Relaxed structures from a DFT study of interstitial O in amorphous Ga-Zn oxide (Ga:Zn = 2:1)

They can include metastable forms and reference structures, such as a clean host or a free molecule. Learned potentials proposed many of the starting structures, and made any amorphous part.

A periodic cell (Ga48O97Zn24, charge -1, net moment 1 μB), relaxed in HSE06:
169
Lattice="12.7739 0 0 0 12.7739 0 0 0 12.7739" pbc="T T T"
Ga 11.488 9.257 0.017
Ga 8.95 1.67 0.094
Ga 0.902 4.556 0.07
O 7.119 4.919 0.329
O 2.761 11.565 0.443
Ga 4.597 11.738 0.377
Ga 9.028 11.5 0.492
Ga 3.627 5.553 0.56
Ga 4.21 8.537 0.716
Zn 3.436 2.909 1.018
O 10.792 7.851 1.011
Ga 1.923 10.007 1.037
O 0.049 9.996 1.091
O 9.801 0.256 1.215
O 12.643 0.842 1.202
Ga 7.097 8.996 1.223
Ga 11.54 6.194 1.26
Zn 1.65 0.125 1.391
O 7.865 2.43 1.461
O 2.198 4.56 1.455
O 7.742 10.677 1.466
O 3.043 1.287 1.724
Ga 6.507 3.788 1.719
Zn 8.378 5.861 1.703
O 12.598 3.946 1.759
O 10.128 5.104 1.86
O 5.342 12.368 1.904
O 8.221 7.754 2.045
O 5.582 8.41 2.089
O 3.024 8.955 2.249
Ga 11.228 0.66 2.315
O 5.04 3.016 2.422
O 4.24 5.906 2.368
Ga 9.822 8.408 2.537
O 10.408 10.105 2.514
O 12.682 6.509 2.633
Ga 11.088 3.818 2.811
Ga 12.284 10.6 2.833
O 1.294 11.441 2.764
O 7.024 5.148 2.939
Zn 4.478 1.121 2.972
O 10.344 2.148 3.031
Ga 8.5 1.746 3.095
Ga 1.052 4.632 3.068
Zn 3.019 7.205 3.217
Ga 6.479 11.91 3.255
Zn 6.037 6.93 3.401
O 8.15 12.736 3.464
Zn 4.051 4.344 3.593
O 11.453 12.151 3.559
Zn 4.537 9.502 3.659
Zn 9.563 11.407 3.777
O 2.288 3.447 3.885
O 1.837 6.035 4.136
O 10.262 7.414 4.069
Ga 12.141 7.399 4.13
O 12.703 9.22 4.088
O 6.224 10.334 4.071
O 12.058 4.23 4.319
Ga 2.082 11.925 4.327
O 5.498 0.335 4.48
O 7.664 2.564 4.454
O 4.436 7.632 4.604
Zn 7.148 4.389 4.749
O 2.743 0.782 4.827
O 3.373 10.69 4.789
O 7.331 7.581 4.861
O 5.195 4.484 5.205
Zn 7.341 9.48 5.333
O 9.098 10.355 5.299
Ga 1.962 2.462 5.362
Ga 8.933 6.931 5.384
Zn 7.018 1.072 5.482
O 0.737 11.6 5.591
O 8.7 5.118 5.705
O 0.241 1.821 5.817
Ga 1.268 5.903 5.847
Ga 0.237 9.813 5.817
O 12.59 7.059 5.883
Ga 11.983 3.459 6.024
Zn 4.245 0.467 6.112
O 10.241 2.622 6.35
Ga 4.272 7.214 6.348
O 1.018 4.211 6.405
Ga 12.662 0.169 6.508
Ga 4.925 3.396 6.623
Ga 3.271 10.337 6.57
O 10.886 12.524 6.631
O 8.192 0.128 6.658
Ga 10.156 10.801 6.706
O 3.215 2.722 6.752
O 1.719 9.341 6.773
O 5.68 1.667 6.917
O 2.579 6.641 6.935
O 11.566 9.662 6.851
O 9.476 7.723 6.975
Ga 9.634 1.098 7.179
Ga 9.377 4.198 7.175
O 4.195 8.916 7.235
O 11.234 4.662 7.328
Zn 11.414 7.674 7.432
O 6.886 9.68 7.395
O 3.377 11.955 7.427
O 5.513 6.807 7.668
O 6.027 3.981 7.96
Zn 7.515 11.617 7.965
Zn 2.151 3.709 8.08
Ga 1.9 8.017 8.064
Ga 8.457 8.775 8.1
O 8.428 2.635 8.242
O 9.171 10.526 8.258
O 0.409 12.687 8.287
Ga 5.647 8.62 8.392
O 8.483 5.33 8.522
Ga 6.572 2.096 8.562
Ga 6.626 5.611 8.58
O 0.164 8.149 8.711
O 0.508 3.045 8.802
Ga 2.142 12.137 8.843
O 10.23 0.912 9.028
Ga 12.093 4.457 8.977
O 6.905 0.264 9.16
O 7.254 7.675 9.162
O 11.046 6.399 9.283
O 3.281 4.535 9.446
Ga 11.733 12.719 9.546
O 2.733 7.583 9.628
O 1.941 10.483 9.602
Ga 9.512 2.443 9.765
O 0.602 5.622 9.784
Ga 9.307 6.431 9.776
O 9.24 8.312 9.835
Zn 0.101 9.889 9.786
O 11.359 10.998 9.847
O 2.612 0.798 9.867
O 10.798 3.678 10.047
O 5.027 9.282 9.991
O 5.543 2.345 10.085
Zn 1.126 2.005 10.257
Ga 2.389 5.884 10.26
Ga 12.414 7.117 10.261
Zn 9.59 10.315 10.369
Zn 4.348 0.954 10.459
O 6.356 5.258 10.472
Zn 4.692 3.968 10.632
Zn 3.112 9.253 10.647
O 7.552 10.711 10.645
Ga 6.985 12.466 10.891
O 12.468 0.781 10.968
O 8.337 2.67 11.215
O 12.322 8.589 11.3
Ga 6.31 9.525 11.258
Ga 7.709 4.377 11.425
O 9.121 5.561 11.393
O 5.285 12.56 11.631
Zn 10.672 4.389 11.867
O 0.842 2.93 12.01
Zn 6.296 6.553 12.045
O 8.314 0.094 12.074
O 2.169 5.733 12.052
O 7.164 8.249 12.259
O 10.097 10.359 12.31
O 12.121 5.592 12.393
Ga 12.233 1.793 12.474
O 2.647 8.945 12.471
O 4.412 4.014 12.566
O 4.54 6.976 12.564
O 10.581 2.585 12.686
O 5.243 10.014 12.762

A periodic cell (Ga48O97Zn24, charge -2), relaxed in r2SCAN:
169
Lattice="12.7739 0 0 0 12.7739 0 0 0 12.7739" pbc="T T T"
Ga 8.949 1.67 0.106
Ga 0.919 4.567 0.05
O 7.105 4.907 0.344
O 2.765 11.578 0.419
Ga 4.611 11.728 0.377
Ga 9.045 11.489 0.479
Ga 3.645 5.551 0.557
Ga 4.216 8.534 0.701
Zn 3.45 2.89 1.002
O 10.785 7.846 0.992
Ga 1.929 10.012 1.013
O 0.056 10.004 1.079
O 9.804 0.251 1.22
O 12.644 0.858 1.195
Ga 11.536 6.187 1.25
Ga 7.091 9.006 1.2
Zn 1.644 0.13 1.365
O 2.2 4.565 1.45
O 7.857 2.42 1.477
O 7.749 10.681 1.463
O 3.022 1.296 1.748
Ga 6.504 3.782 1.741
Zn 8.363 5.862 1.68
O 12.589 3.952 1.757
O 10.116 5.112 1.863
O 5.3 12.34 1.943
O 8.206 7.753 2.033
O 5.579 8.419 2.085
O 3.016 8.957 2.232
Ga 11.23 0.67 2.316
O 5.029 3.003 2.434
O 4.252 5.905 2.366
Ga 9.809 8.416 2.518
O 10.41 10.113 2.494
O 12.691 6.526 2.615
Ga 11.076 3.822 2.815
Ga 12.288 10.615 2.817
O 1.301 11.462 2.752
Zn 4.436 1.118 3.021
O 7.029 5.15 2.956
Ga 8.491 1.748 3.117
O 10.34 2.147 3.057
Ga 1.052 4.635 3.056
Zn 3.002 7.208 3.189
Ga 6.465 11.909 3.291
Zn 6.038 6.932 3.397
O 8.143 12.734 3.474
Zn 4.046 4.343 3.596
O 11.453 12.157 3.563
Zn 4.538 9.507 3.653
Zn 9.555 11.402 3.762
O 2.287 3.443 3.872
O 1.843 6.032 4.13
O 10.252 7.425 4.053
Ga 12.131 7.417 4.11
O 12.717 9.235 4.068
O 6.226 10.323 4.101
O 12.043 4.25 4.327
Ga 2.096 11.954 4.316
O 5.49 0.342 4.504
O 7.645 2.575 4.47
O 4.41 7.643 4.563
O 2.761 0.814 4.823
Zn 7.14 4.409 4.778
O 3.362 10.688 4.778
O 7.317 7.58 4.852
O 5.183 4.491 5.203
O 9.089 10.341 5.272
Ga 1.956 2.499 5.381
Ga 8.926 6.942 5.387
Zn 7.328 9.469 5.396
Zn 7.008 1.085 5.507
O 0.748 11.63 5.577
O 8.697 5.125 5.721
O 0.23 1.829 5.801
Ga 1.228 5.909 5.833
Ga 0.245 9.845 5.795
O 12.567 7.084 5.869
Ga 11.966 3.465 6.037
Zn 4.236 0.508 6.146
Ga 4.226 7.212 6.305
O 10.225 2.633 6.365
O 1.022 4.203 6.384
Ga 12.643 0.181 6.499
Ga 3.283 10.34 6.57
O 10.865 12.542 6.599
O 8.172 0.108 6.656
Ga 4.931 3.447 6.665
Ga 10.116 10.817 6.697
O 3.218 2.74 6.775
O 1.704 9.364 6.789
O 11.57 9.72 6.829
O 5.674 1.693 6.932
O 2.529 6.651 6.922
O 9.48 7.726 6.973
Ga 9.607 1.099 7.185
Ga 9.381 4.231 7.216
O 4.215 8.918 7.199
O 11.245 4.679 7.341
Zn 11.38 7.782 7.403
O 6.914 9.637 7.422
O 3.372 11.971 7.422
O 5.427 6.73 7.588
O 6.08 4.012 7.975
Zn 7.502 11.582 7.98
Zn 2.139 3.747 8.093
Ga 1.843 8.007 8.057
Ga 8.483 8.725 8.231
O 8.431 2.61 8.257
O 9.167 10.549 8.26
O 0.403 12.706 8.278
Ga 5.662 8.518 8.369
Ga 6.575 2.11 8.574
O 8.532 5.322 8.583
Ga 6.664 5.698 8.588
O 0.088 8.107 8.699
O 0.5 3.056 8.788
Ga 2.13 12.139 8.836
O 10.201 0.855 9.034
Ga 12.064 4.469 9.028
O 7.185 7.571 9.141
O 6.889 0.253 9.154
O 3.321 4.549 9.424
O 11.073 6.143 9.515
O 2.726 7.615 9.607
O 1.939 10.476 9.587
Ga 11.733 12.712 9.553
O 0.678 5.627 9.747
O 9.596 8.343 9.721
Ga 9.502 2.393 9.786
Ga 9.314 6.522 9.832
Zn 0.111 9.85 9.793
O 2.605 0.796 9.876
O 11.406 10.987 9.863
O 5.025 9.269 9.957
O 5.538 2.339 10.095
O 10.86 3.525 10.112
Zn 1.117 2.014 10.239
Ga 2.436 5.906 10.247
Ga 12.416 7.068 10.302
Zn 9.66 10.225 10.346
Zn 4.345 0.946 10.461
O 6.341 5.239 10.488
Zn 4.705 3.972 10.627
Zn 3.135 9.27 10.622
O 7.575 10.685 10.633
Ga 7.001 12.44 10.88
O 12.47 0.788 10.974
O 8.322 2.652 11.233
Ga 6.317 9.499 11.215
O 12.418 8.564 11.327
Ga 7.706 4.371 11.429
O 9.096 5.58 11.438
O 5.299 12.564 11.638
Zn 10.656 4.41 11.838
O 0.856 2.934 12.002
O 2.194 5.748 12.043
Zn 6.319 6.557 12.006
O 8.326 0.086 12.068
O 7.191 8.243 12.238
O 10.118 10.35 12.301
O 12.134 5.597 12.376
O 2.662 8.95 12.444
Ga 12.219 1.822 12.467
O 4.563 6.971 12.549
O 4.41 3.999 12.564
O 10.573 2.616 12.745
O 5.265 10.005 12.746
Ga 11.508 9.243 12.771

A periodic cell (Ga48O97Zn24, charge -2), relaxed in HSE06:
169
Lattice="12.7739 0 0 0 12.7739 0 0 0 12.7739" pbc="T T T"
Ga 11.523 9.239 0.004
Ga 8.949 1.663 0.105
Ga 0.913 4.557 0.062
O 7.1 4.892 0.342
O 2.779 11.564 0.439
Ga 4.621 11.719 0.384
Ga 9.053 11.483 0.461
Ga 3.638 5.539 0.551
Ga 4.228 8.527 0.699
Zn 3.436 2.892 1.008
O 10.8 7.839 0.987
Ga 1.943 9.997 1.003
O 0.076 9.998 1.082
O 9.8 0.243 1.216
O 12.639 0.847 1.184
Ga 7.102 8.987 1.19
Ga 11.537 6.176 1.265
Zn 1.647 0.123 1.374
O 2.196 4.551 1.449
O 7.776 10.651 1.435
O 7.86 2.409 1.477
O 3.033 1.284 1.74
Ga 6.516 3.773 1.742
Zn 8.369 5.846 1.679
O 12.596 3.942 1.79
O 10.125 5.11 1.893
O 5.328 12.337 1.936
O 8.224 7.741 2.014
O 5.592 8.41 2.075
O 3.028 8.952 2.224
Ga 11.23 0.665 2.303
O 5.037 3.002 2.419
O 4.24 5.894 2.357
Ga 9.819 8.407 2.503
O 10.432 10.095 2.493
O 12.687 6.532 2.62
Ga 11.082 3.818 2.838
Ga 12.301 10.615 2.816
O 1.298 11.476 2.77
O 7.03 5.142 2.95
Zn 4.467 1.12 2.988
O 10.344 2.14 3.045
Ga 8.501 1.728 3.107
Ga 1.063 4.622 3.063
Zn 3.009 7.195 3.188
Ga 6.456 11.913 3.31
Zn 6.046 6.938 3.396
O 11.448 12.151 3.543
O 8.138 12.722 3.462
Zn 4.061 4.335 3.595
Zn 4.524 9.504 3.661
Zn 9.558 11.388 3.74
O 2.294 3.447 3.889
O 10.258 7.436 4.05
O 1.831 6.031 4.124
Ga 12.134 7.43 4.103
O 12.73 9.242 4.07
O 6.21 10.325 4.101
O 12.037 4.245 4.348
Ga 2.091 11.967 4.33
O 5.489 0.347 4.503
O 7.669 2.561 4.461
O 4.406 7.64 4.566
Zn 7.162 4.393 4.767
O 7.331 7.585 4.838
O 3.348 10.696 4.792
O 2.748 0.82 4.85
O 5.207 4.462 5.193
O 9.078 10.365 5.271
Ga 1.957 2.507 5.397
Ga 8.932 6.942 5.374
Zn 7.328 9.474 5.389
Zn 7.006 1.092 5.509
O 0.74 11.648 5.584
O 8.708 5.131 5.72
O 0.233 1.844 5.829
Ga 1.223 5.911 5.825
Ga 0.253 9.867 5.789
O 12.567 7.087 5.855
Zn 4.231 0.513 6.15
Ga 11.97 3.476 6.056
Ga 4.214 7.237 6.313
O 10.229 2.649 6.398
O 1.023 4.216 6.393
Ga 12.638 0.194 6.51
Ga 3.275 10.348 6.582
O 10.861 12.558 6.607
O 8.171 0.122 6.668
Ga 4.937 3.449 6.665
Ga 10.106 10.838 6.69
O 3.221 2.768 6.78
O 1.695 9.381 6.805
O 11.561 9.743 6.79
O 5.672 1.696 6.932
O 2.513 6.677 6.907
O 9.476 7.732 6.958
Ga 9.604 1.111 7.197
Ga 9.393 4.248 7.218
O 4.222 8.934 7.194
Zn 11.376 7.822 7.349
O 11.253 4.687 7.361
O 6.917 9.633 7.422
O 3.367 11.973 7.433
O 5.417 6.737 7.582
O 6.074 4.016 7.974
Zn 7.506 11.585 7.985
Zn 2.145 3.772 8.1
Ga 1.812 8.007 8.052
Ga 8.482 8.721 8.219
O 9.166 10.541 8.25
O 8.419 2.606 8.27
O 0.399 12.716 8.284
Ga 5.668 8.518 8.363
Ga 6.57 2.106 8.575
O 8.53 5.325 8.572
Ga 6.659 5.698 8.58
O 0.056 8.126 8.679
O 0.519 3.08 8.817
Ga 2.124 12.149 8.841
O 10.194 0.858 9.039
Ga 12.065 4.469 9.046
O 7.187 7.561 9.119
O 6.871 0.245 9.164
O 3.314 4.587 9.433
O 11.058 6.113 9.581
O 2.689 7.629 9.602
O 1.935 10.496 9.601
Ga 11.725 12.718 9.552
O 0.67 5.661 9.732
O 9.586 8.33 9.71
Ga 9.492 2.392 9.788
Ga 9.299 6.515 9.833
Zn 0.114 9.867 9.809
O 2.609 0.791 9.886
O 11.402 10.995 9.852
O 5.035 9.254 9.955
O 5.521 2.339 10.078
O 10.857 3.509 10.106
Zn 1.118 2.007 10.252
Ga 2.416 5.925 10.261
Ga 12.398 7.096 10.267
Zn 9.67 10.208 10.343
Zn 4.356 0.928 10.463
O 6.344 5.233 10.481
Zn 4.699 3.976 10.614
Zn 3.139 9.275 10.61
O 7.574 10.68 10.642
Ga 7.004 12.431 10.885
O 12.463 0.787 10.971
O 8.317 2.649 11.235
Ga 6.316 9.497 11.218
O 12.419 8.566 11.323
Ga 7.694 4.36 11.429
O 9.076 5.567 11.433
O 5.306 12.555 11.647
Zn 10.652 4.412 11.819
O 0.849 2.926 12.017
Zn 6.305 6.543 12.004
O 8.332 0.083 12.062
O 2.179 5.744 12.052
O 7.176 8.23 12.229
O 10.144 10.351 12.298
O 12.128 5.564 12.41
O 2.68 8.95 12.439
Ga 12.212 1.815 12.463
O 4.39 3.994 12.55
O 4.555 6.961 12.555
O 10.568 2.604 12.73
O 5.268 10.001 12.744
